Relaxed structures: P4/mmm NbIr(100) on P63/mmc MoTe2(0001)

8 cells of NbIr(100) on 8 of MoTe2(0001), with [011] along [5-4-10]; the film is strained by +3.3% and −4.2% in the plane and +0.4% along its normal. The learned potential PET-MAD placed the film on the substrate, for up to three pairs of terminations. DFT then relaxed up to 6 Å on each side of the interface, with the rest of the substrate held and the rest of the film rigid, and the same atoms of each slab alone.

The interface (40 Ir, 32 Mo, 40 Nb and 64 Te atoms), relaxed in r2SCAN+rVV10:
176
Lattice="-1.7729 9.2123 0 -8.8645 -3.0708 0 0 0 53.76" pbc="T T F"
Te -7.097 -2.047 6.926
Te -8.87 1.024 6.926
Te -5.324 1.024 6.926
Te -1.778 1.024 6.926
Te -7.097 4.094 6.926
Te -3.551 4.094 6.926
Te -5.324 7.165 6.926
Te -1.778 7.165 6.926
Mo -8.871 -1.023 8.716
Mo -5.326 -1.023 8.716
Mo -7.099 2.048 8.716
Mo -3.553 2.048 8.716
Mo -8.871 5.119 8.716
Mo -5.326 5.119 8.716
Mo -1.78 5.119 8.716
Mo -3.553 8.19 8.716
Te -7.098 -2.047 10.509
Te -8.87 1.024 10.509
Te -5.325 1.024 10.509
Te -1.779 1.024 10.509
Te -7.098 4.094 10.509
Te -3.552 4.094 10.509
Te -5.325 7.165 10.509
Te -1.779 7.165 10.509
Te -8.865 -1.024 13.987
Te -5.319 -1.024 13.987
Te -7.092 2.047 13.987
Te -3.546 2.047 13.987
Te -8.865 5.118 13.987
Te -5.319 5.118 13.987
Te -1.773 5.118 13.987
Te -3.546 8.189 13.987
Mo -7.092 -2.047 15.783
Mo -8.865 1.024 15.783
Mo -5.319 1.024 15.783
Mo -1.773 1.024 15.783
Mo -7.092 4.094 15.783
Mo -3.546 4.094 15.783
Mo -5.319 7.165 15.783
Mo -1.773 7.165 15.783
Te -8.865 -1.024 17.578
Te -5.319 -1.024 17.578
Te -7.092 2.047 17.578
Te -3.546 2.047 17.578
Te -8.865 5.118 17.578
Te -5.319 5.118 17.578
Te -1.773 5.118 17.578
Te -3.546 8.189 17.578
Te -7.092 -2.047 21.107
Te -8.865 1.024 21.107
Te -5.319 1.024 21.107
Te -1.773 1.024 21.107
Te -7.092 4.094 21.107
Te -3.546 4.094 21.107
Te -5.319 7.165 21.107
Te -1.773 7.165 21.107
Mo -8.865 -1.024 22.902
Mo -5.319 -1.024 22.902
Mo -7.092 2.047 22.902
Mo -3.546 2.047 22.902
Mo -8.865 5.118 22.902
Mo -5.319 5.118 22.902
Mo -1.773 5.118 22.902
Mo -3.546 8.189 22.902
Te -7.092 -2.047 24.698
Te -8.865 1.024 24.698
Te -5.319 1.024 24.698
Te -1.773 1.024 24.698
Te -7.092 4.094 24.698
Te -3.546 4.094 24.698
Te -5.319 7.165 24.698
Te -1.773 7.165 24.698
Te -1.775 5.13 28.137
Te -5.272 -1.06 28.2
Te -8.834 -1.035 28.193
Te -7.059 2.018 28.182
Te -3.496 2.003 28.163
Te -8.872 5.139 28.183
Te -5.296 5.096 28.167
Te -3.54 8.17 28.17
Mo -8.904 1.04 29.944
Mo -7.094 4.095 29.942
Mo -3.502 4.06 29.935
Mo -7.054 -2.035 30
Mo -5.239 0.99 29.973
Mo -1.738 0.984 29.981
Mo -5.262 7.126 29.996
Mo -1.789 7.157 29.955
Te -8.841 -0.973 31.734
Te -7.075 2.031 31.658
Te -5.297 5.017 31.732
Te -5.215 -1.049 31.81
Te -3.478 2.032 31.779
Te -8.844 5.114 31.796
Te -1.836 5.139 31.78
Te -3.508 8.145 31.85
Ir -2.377 1.312 34.13
Ir -7.914 6.577 34.124
Ir -4.268 -0.672 34.235
Ir -9.043 -0.032 34.177
Ir -7.068 1.985 34.21
Ir -5.113 4.02 34.169
Ir -9.87 4.679 34.207
Ir -2.974 5.809 34.155
Nb -3.525 8.166 35.329
Nb -8.643 -2.254 35.41
Nb -6.647 -0.338 35.446
Nb -4.688 1.679 35.428
Nb -9.473 2.33 35.449
Nb -2.636 3.556 35.423
Nb -7.509 4.302 35.424
Nb -5.486 6.25 35.429
Ir -2.173 1.209 36.92
Ir -3.105 5.866 36.938
Ir -7.956 6.602 36.935
Ir -4.189 -0.672 36.966
Ir -9.088 0.091 36.951
Ir -7.075 1.998 36.969
Ir -5.054 3.906 36.957
Ir -9.958 4.679 36.953
Nb -3.53 8.145 38.347
Nb -8.623 -2.226 38.368
Nb -6.631 -0.305 38.385
Nb -4.63 1.61 38.385
Nb -9.519 2.392 38.383
Nb -2.636 3.536 38.381
Nb -7.513 4.302 38.382
Nb -5.521 6.229 38.381
Ir -4.192 -0.686 39.804
Ir -9.068 0.081 39.804
Ir -2.198 1.233 39.804
Ir -7.073 2 39.804
Ir -5.079 3.92 39.804
Ir -9.954 4.687 39.804
Ir -3.084 5.839 39.804
Ir -7.96 6.607 39.804
Nb -8.625 -2.222 41.237
Nb -6.63 -0.303 41.237
Nb -4.636 1.617 41.237
Nb -9.511 2.384 41.237
Nb -2.641 3.536 41.237
Nb -7.517 4.304 41.237
Nb -5.522 6.223 41.237
Nb -3.528 8.142 41.237
Ir -4.191 -0.686 42.664
Ir -9.066 0.082 42.664
Ir -2.196 1.233 42.664
Ir -7.072 2.001 42.664
Ir -5.077 3.92 42.664
Ir -9.953 4.688 42.664
Ir -3.083 5.84 42.664
Ir -7.958 6.607 42.664
Nb -8.623 -2.222 44.085
Nb -6.628 -0.303 44.085
Nb -4.634 1.617 44.085
Nb -9.509 2.384 44.085
Nb -2.639 3.536 44.085
Nb -7.515 4.304 44.085
Nb -5.52 6.223 44.085
Nb -3.526 8.142 44.085
Ir -4.189 -0.688 45.616
Ir -9.064 0.08 45.616
Ir -2.194 1.232 45.616
Ir -7.07 1.999 45.616
Ir -5.075 3.918 45.616
Ir -9.951 4.686 45.616
Ir -3.081 5.838 45.616
Ir -7.956 6.605 45.616
Nb -8.623 -2.223 46.845
Nb -6.628 -0.304 46.845
Nb -4.634 1.615 46.845
Nb -9.509 2.383 46.845
Nb -2.639 3.535 46.845
Nb -7.515 4.302 46.845
Nb -5.52 6.221 46.845
Nb -3.526 8.141 46.845

The strained slab of P4/mmm NbIr(100) alone (40 Ir and 40 Nb atoms), relaxed in r2SCAN+rVV10:
80
Lattice="-1.7729 9.2123 0 -8.8645 -3.0708 0 0 0 25.92" pbc="T T F"
Ir -4.189 -0.692 6.67
Ir -9.065 0.076 6.67
Ir -2.195 1.228 6.67
Ir -7.07 1.995 6.67
Ir -5.076 3.915 6.67
Ir -9.951 4.682 6.67
Ir -3.081 5.834 6.67
Ir -7.957 6.601 6.67
Nb -8.621 -2.226 7.837
Nb -6.627 -0.307 7.837
Nb -4.632 1.612 7.837
Nb -9.508 2.38 7.837
Nb -2.638 3.531 7.837
Nb -7.513 4.299 7.837
Nb -5.519 6.218 7.837
Nb -3.524 8.137 7.837
Ir -4.189 -0.692 9.376
Ir -9.064 0.076 9.376
Ir -2.194 1.227 9.376
Ir -7.07 1.995 9.376
Ir -5.075 3.914 9.376
Ir -9.951 4.682 9.376
Ir -3.081 5.833 9.376
Ir -7.956 6.601 9.376
Nb -8.622 -2.227 10.801
Nb -6.627 -0.308 10.801
Nb -4.633 1.611 10.801
Nb -9.508 2.379 10.801
Nb -2.638 3.53 10.801
Nb -7.514 4.298 10.801
Nb -5.519 6.217 10.801
Nb -3.525 8.137 10.801
Ir -4.189 -0.692 12.229
Ir -9.065 0.076 12.229
Ir -2.195 1.227 12.229
Ir -7.07 1.995 12.229
Ir -5.076 3.914 12.229
Ir -9.951 4.682 12.229
Ir -3.081 5.833 12.229
Ir -7.957 6.601 12.229
Nb -8.621 -2.227 13.662
Nb -6.627 -0.308 13.662
Nb -4.632 1.611 13.662
Nb -9.508 2.379 13.662
Nb -2.638 3.53 13.662
Nb -7.513 4.298 13.662
Nb -5.519 6.217 13.662
Nb -3.524 8.136 13.662
Ir -4.188 -0.692 15.089
Ir -9.063 0.076 15.089
Ir -2.193 1.228 15.089
Ir -7.069 1.995 15.089
Ir -5.074 3.915 15.089
Ir -9.95 4.682 15.089
Ir -3.079 5.834 15.089
Ir -7.955 6.602 15.089
Nb -8.619 -2.227 16.509
Nb -6.625 -0.308 16.509
Nb -4.63 1.611 16.509
Nb -9.506 2.379 16.509
Nb -2.636 3.53 16.509
Nb -7.511 4.298 16.509
Nb -5.517 6.217 16.509
Nb -3.522 8.136 16.509
Ir -4.186 -0.693 18.041
Ir -9.061 0.074 18.041
Ir -2.191 1.226 18.041
Ir -7.067 1.994 18.041
Ir -5.072 3.913 18.041
Ir -9.948 4.681 18.041
Ir -3.078 5.832 18.041
Ir -7.953 6.6 18.041
Nb -8.619 -2.229 19.27
Nb -6.625 -0.309 19.27
Nb -4.63 1.61 19.27
Nb -9.506 2.377 19.27
Nb -2.636 3.529 19.27
Nb -7.511 4.297 19.27
Nb -5.517 6.216 19.27
Nb -3.522 8.135 19.27

The interface (40 Ir, 32 Mo, 40 Nb and 64 Te atoms), relaxed in r2SCAN+rVV10:
176
Lattice="-1.7729 9.2123 0 -8.8645 -3.0708 0 0 0 53.76" pbc="T T F"
Te -7.097 -2.047 6.851
Te -8.87 1.024 6.851
Te -5.324 1.024 6.851
Te -1.778 1.024 6.851
Te -7.097 4.094 6.851
Te -3.551 4.094 6.851
Te -5.324 7.165 6.851
Te -1.778 7.165 6.851
Mo -8.871 -1.023 8.641
Mo -5.326 -1.023 8.641
Mo -7.099 2.048 8.641
Mo -3.553 2.048 8.641
Mo -8.871 5.119 8.641
Mo -5.326 5.119 8.641
Mo -1.78 5.119 8.641
Mo -3.553 8.19 8.641
Te -7.098 -2.047 10.435
Te -8.87 1.024 10.435
Te -5.325 1.024 10.435
Te -1.779 1.024 10.435
Te -7.098 4.094 10.435
Te -3.552 4.094 10.435
Te -5.325 7.165 10.435
Te -1.779 7.165 10.435
Te -8.865 -1.024 13.913
Te -5.319 -1.024 13.913
Te -7.092 2.047 13.913
Te -3.546 2.047 13.913
Te -8.865 5.118 13.913
Te -5.319 5.118 13.913
Te -1.773 5.118 13.913
Te -3.546 8.189 13.913
Mo -7.092 -2.047 15.708
Mo -8.865 1.024 15.708
Mo -5.319 1.024 15.708
Mo -1.773 1.024 15.708
Mo -7.092 4.094 15.708
Mo -3.546 4.094 15.708
Mo -5.319 7.165 15.708
Mo -1.773 7.165 15.708
Te -8.865 -1.024 17.503
Te -5.319 -1.024 17.503
Te -7.092 2.047 17.503
Te -3.546 2.047 17.503
Te -8.865 5.118 17.503
Te -5.319 5.118 17.503
Te -1.773 5.118 17.503
Te -3.546 8.189 17.503
Te -7.092 -2.047 21.032
Te -8.865 1.024 21.032
Te -5.319 1.024 21.032
Te -1.773 1.024 21.032
Te -7.092 4.094 21.032
Te -3.546 4.094 21.032
Te -5.319 7.165 21.032
Te -1.773 7.165 21.032
Mo -8.865 -1.024 22.828
Mo -5.319 -1.024 22.828
Mo -7.092 2.047 22.828
Mo -3.546 2.047 22.828
Mo -8.865 5.118 22.828
Mo -5.319 5.118 22.828
Mo -1.773 5.118 22.828
Mo -3.546 8.189 22.828
Te -7.092 -2.047 24.623
Te -8.865 1.024 24.623
Te -5.319 1.024 24.623
Te -1.773 1.024 24.623
Te -7.092 4.094 24.623
Te -3.546 4.094 24.623
Te -5.319 7.165 24.623
Te -1.773 7.165 24.623
Te -8.87 -1.017 28.121
Te -5.332 -0.961 28.122
Te -7.121 2.084 28.121
Te -8.883 5.123 28.107
Te -3.567 2.087 28.16
Te -5.346 5.133 28.163
Te -1.78 5.121 28.152
Te -3.548 8.163 28.156
Mo -7.074 -2.048 29.892
Mo -8.854 1.037 29.929
Mo -1.768 1.017 29.911
Mo -5.38 1.088 29.93
Mo -7.166 4.111 29.925
Mo -5.379 7.202 29.931
Mo -3.542 4.136 29.959
Mo -1.73 7.16 29.955
Te -8.857 -1.056 31.696
Te -5.359 -0.944 31.731
Te -3.505 2.074 31.727
Te -5.367 5.149 31.731
Te -3.547 8.177 31.712
Te -7.157 2.096 31.809
Te -1.714 5.09 31.805
Te -8.892 5.169 31.794
Nb -8.152 -2.385 34.214
Nb -7.047 4.23 34.218
Nb -2.27 3.457 34.314
Nb -6.303 -0.481 34.446
Nb -4.127 1.392 34.407
Nb -8.997 2.258 34.373
Nb -4.996 6.089 34.403
Nb -2.984 8.128 34.461
Ir -8.64 -0.015 35.643
Ir -4.624 3.784 35.626
Ir -7.473 6.468 35.635
Ir -3.722 -0.828 35.716
Ir -1.721 1.143 35.651
Ir -6.577 1.883 35.665
Ir -9.478 4.539 35.66
Ir -2.636 5.737 35.683
Nb -8.14 -2.352 37.062
Nb -2.19 3.427 37.11
Nb -7.059 4.186 37.076
Nb -6.172 -0.415 37.175
Nb -4.158 1.5 37.162
Nb -9.029 2.25 37.162
Nb -5.05 6.081 37.17
Nb -3.066 8.037 37.215
Ir -7.491 6.477 38.549
Ir -3.73 -0.806 38.584
Ir -8.591 -0.057 38.558
Ir -1.729 1.127 38.556
Ir -6.622 1.901 38.569
Ir -4.618 3.796 38.558
Ir -9.496 4.575 38.558
Ir -2.604 5.7 38.574
Nb -8.159 -2.343 39.966
Nb -6.165 -0.424 39.966
Nb -4.17 1.495 39.966
Nb -9.046 2.263 39.966
Nb -2.175 3.415 39.966
Nb -7.051 4.182 39.966
Nb -5.056 6.101 39.966
Nb -3.062 8.021 39.966
Ir -3.727 -0.808 41.399
Ir -8.602 -0.04 41.399
Ir -1.732 1.111 41.399
Ir -6.608 1.879 41.399
Ir -4.613 3.798 41.399
Ir -9.489 4.566 41.399
Ir -2.619 5.718 41.399
Ir -7.494 6.485 41.399
Nb -8.164 -2.346 42.837
Nb -6.169 -0.426 42.837
Nb -4.175 1.493 42.837
Nb -9.05 2.261 42.837
Nb -2.18 3.412 42.837
Nb -7.056 4.18 42.837
Nb -5.061 6.099 42.837
Nb -3.067 8.018 42.837
Ir -3.726 -0.809 44.267
Ir -8.601 -0.041 44.267
Ir -1.731 1.111 44.267
Ir -6.606 1.878 44.267
Ir -4.612 3.797 44.267
Ir -9.488 4.565 44.267
Ir -2.617 5.717 44.267
Ir -7.493 6.484 44.267
Nb -8.162 -2.342 45.799
Nb -6.168 -0.423 45.799
Nb -4.173 1.496 45.799
Nb -9.049 2.264 45.799
Nb -2.179 3.416 45.799
Nb -7.054 4.183 45.799
Nb -5.06 6.103 45.799
Nb -3.065 8.022 45.799
Ir -3.727 -0.807 46.979
Ir -8.602 -0.04 46.979
Ir -1.732 1.112 46.979
Ir -6.608 1.88 46.979
Ir -4.613 3.799 46.979
Ir -9.489 4.567 46.979
Ir -2.619 5.718 46.979
Ir -7.494 6.486 46.979

The strained slab of P4/mmm NbIr(100) alone (40 Ir and 40 Nb atoms), relaxed in r2SCAN+rVV10:
80
Lattice="-1.7729 9.2123 0 -8.8645 -3.0708 0 0 0 25.92" pbc="T T F"
Nb -8.338 -2.261 6.731
Nb -6.344 -0.341 6.731
Nb -4.349 1.578 6.731
Nb -9.225 2.345 6.731
Nb -2.355 3.497 6.731
Nb -7.23 4.265 6.731
Nb -5.236 6.184 6.731
Nb -3.241 8.103 6.731
Ir -3.908 -0.727 7.952
Ir -8.784 0.041 7.952
Ir -1.914 1.192 7.952
Ir -6.789 1.96 7.952
Ir -4.795 3.879 7.952
Ir -9.67 4.647 7.952
Ir -2.8 5.798 7.952
Ir -7.676 6.566 7.952
Nb -8.341 -2.263 9.428
Nb -6.347 -0.344 9.428
Nb -4.352 1.575 9.428
Nb -9.228 2.343 9.428
Nb -2.358 3.494 9.428
Nb -7.233 4.262 9.428
Nb -5.239 6.181 9.428
Nb -3.244 8.101 9.428
Ir -3.909 -0.728 10.864
Ir -8.785 0.039 10.864
Ir -1.915 1.191 10.864
Ir -6.79 1.959 10.864
Ir -4.796 3.878 10.864
Ir -9.671 4.646 10.864
Ir -2.801 5.797 10.864
Ir -7.677 6.565 10.864
Nb -8.342 -2.264 12.258
Nb -6.347 -0.345 12.258
Nb -4.353 1.574 12.258
Nb -9.228 2.342 12.258
Nb -2.358 3.494 12.258
Nb -7.234 4.261 12.258
Nb -5.239 6.181 12.258
Nb -3.245 8.1 12.258
Ir -3.909 -0.729 13.691
Ir -8.785 0.039 13.691
Ir -1.915 1.191 13.691
Ir -6.79 1.958 13.691
Ir -4.796 3.878 13.691
Ir -9.671 4.645 13.691
Ir -2.801 5.797 13.691
Ir -7.677 6.564 13.691
Nb -8.347 -2.266 15.129
Nb -6.352 -0.347 15.129
Nb -4.357 1.572 15.129
Nb -9.233 2.34 15.129
Nb -2.363 3.491 15.129
Nb -7.238 4.259 15.129
Nb -5.244 6.178 15.129
Nb -3.249 8.098 15.129
Ir -3.908 -0.729 16.559
Ir -8.784 0.038 16.559
Ir -1.914 1.19 16.559
Ir -6.789 1.957 16.559
Ir -4.795 3.877 16.559
Ir -9.67 4.644 16.559
Ir -2.8 5.796 16.559
Ir -7.676 6.564 16.559
Nb -8.345 -2.263 18.092
Nb -6.35 -0.344 18.092
Nb -4.356 1.576 18.092
Nb -9.231 2.343 18.092
Nb -2.361 3.495 18.092
Nb -7.237 4.263 18.092
Nb -5.242 6.182 18.092
Nb -3.248 8.101 18.092
Ir -3.909 -0.728 19.272
Ir -8.785 0.04 19.272
Ir -1.915 1.191 19.272
Ir -6.79 1.959 19.272
Ir -4.796 3.878 19.272
Ir -9.671 4.646 19.272
Ir -2.801 5.797 19.272
Ir -7.677 6.565 19.272
